Relaxed crystal structures

HfTa4C5 (P63/mmc), relaxed in r2SCAN:
{"group": "P6_3/mmc", "cell": {"a": 3.175, "c": 26.263}, "sites": [["Hf", "2a", 0, 0, 0], ["C", "4f", "1/3", "2/3", 0.0518], ["Ta", "4f", "2/3", "1/3", 0.1016], ["C", "4e", 0, 0, 0.1497], ["Ta", "4f", "1/3", "2/3", 0.1957], ["C", "2d", "2/3", "1/3", 0.25]]}

HfTa2W2C5 (P63/mmc), relaxed in r2SCAN:
{"group": "P6_3/mmc", "cell": {"a": 3.139, "c": 26.024}, "sites": [["Hf", "2a", 0, 0, 0], ["C", "4f", "1/3", "2/3", 0.0531], ["Ta", "4f", "2/3", "1/3", 0.1029], ["C", "4e", 0, 0, 0.1516], ["W", "4f", "1/3", "2/3", 0.1974], ["C", "2d", "2/3", "1/3", 0.25]]}

HfTa2W2C5 (R-3m), no spin, relaxed in r2SCAN:
{"group": "R-3m", "cell": {"a": 3.154, "c": 38.471}, "sites": [["Hf", "3a", 0, 0, 0], ["C", "6c", 0, 0, 0.1028], ["W", "6c", 0, 0, 0.2001], ["C", "6c", 0, 0, 0.2973], ["Ta", "6c", 0, 0, 0.4026], ["C", "3b", 0, 0, 0.5]]}

HfWBe4C4 (P63/mmc), relaxed in r2SCAN:
{"group": "P6_3/mmc", "cell": {"a": 3.084, "c": 20.841}, "sites": [["Hf", "2a", 0, 0, 0], ["C", "4f", "1/3", "2/3", 0.0686], ["Be", "4f", "2/3", "1/3", 0.0953], ["Be", "4f", "1/3", "2/3", 0.1574], ["C", "4f", "2/3", "1/3", 0.1845], ["W", "2b", 0, 0, 0.25]]}

HfTa2W2C5 (P63/mmc), relaxed in r2SCAN:
{"group": "P6_3/mmc", "cell": {"a": 3.102, "c": 26.558}, "sites": [["Hf", "2a", 0, 0, 0], ["C", "4f", "1/3", "2/3", 0.0519], ["W", "4f", "2/3", "1/3", 0.1004], ["C", "4f", "1/3", "2/3", 0.1488], ["Ta", "4e", 0, 0, 0.1986], ["C", "2d", "2/3", "1/3", 0.25]]}

HfWC2 (P63/mmc), no spin, relaxed in r2SCAN:
{"group": "P6_3/mmc", "cell": {"a": 3.12, "c": 10.606}, "sites": [["Hf", "2a", 0, 0, 0], ["C", "4f", "1/3", "2/3", 0.1299], ["W", "2d", "2/3", "1/3", 0.25]]}
